Relaxed surfaces of MoZrSc2N4 (P2/c)

Miller indices refer to the conventional cell with roughly a = 5.5 Å, b = 6.3 Å, c = 5.4 Å, beta = 108.1°. A slab's termination, or an adsorbate's site, needn't be the most stable one. Unless it was free, the lattice is the bulk crystal's, which may come from another functional.

A (10-1) slab (6 Mo, 24 N, 12 Sc and 6 Zr atoms), relaxed in r2SCAN:
48
Lattice="6.2828 0 0 0 6.4153 0 0 0 26.0874" pbc="T T F"
N 2.386 3.99 7.431
N 2.357 0.721 7.509
N 5.497 0.764 7.508
Sc 0.817 2.333 7.492
N 5.554 3.996 7.481
Sc 3.977 2.457 7.555
Zr 3.95 5.645 7.564
Mo 0.785 5.464 7.779
N 0.812 2.373 9.581
N 3.976 5.647 9.645
Sc 2.354 0.87 9.726
Sc 5.559 0.859 9.721
N 3.976 2.474 9.699
Mo 5.704 4.047 9.711
Zr 2.259 4.053 9.72
N 0.812 5.747 9.831
Mo 0.771 2.612 11.769
N 2.374 0.937 11.948
Zr 3.997 2.503 11.913
N 5.512 4.149 11.921
Sc 0.776 5.745 11.94
N 5.517 0.927 11.985
N 2.405 4.154 11.959
Sc 3.964 5.706 11.955
N 0.766 2.525 14.103
N 3.909 2.516 14.14
Sc 5.507 4.123 14.147
Sc 2.319 4.162 14.132
N 3.878 5.715 14.128
Zr 2.286 0.95 14.174
N 0.771 5.72 14.167
Mo 5.512 0.841 14.318
N 5.47 4.121 16.256
N 2.307 0.979 16.389
Sc 0.724 2.594 16.366
Sc 3.929 2.582 16.361
N 2.307 4.221 16.442
Mo 0.579 5.821 16.376
Zr 4.024 5.816 16.368
N 5.471 1.08 16.507
Mo 5.498 4.404 18.309
Sc 2.305 0.995 18.533
Zr 2.333 4.223 18.523
Sc 5.466 1.12 18.596
N 0.786 2.689 18.58
N 3.926 2.732 18.579
N 0.729 5.872 18.606
N 3.897 5.879 18.656
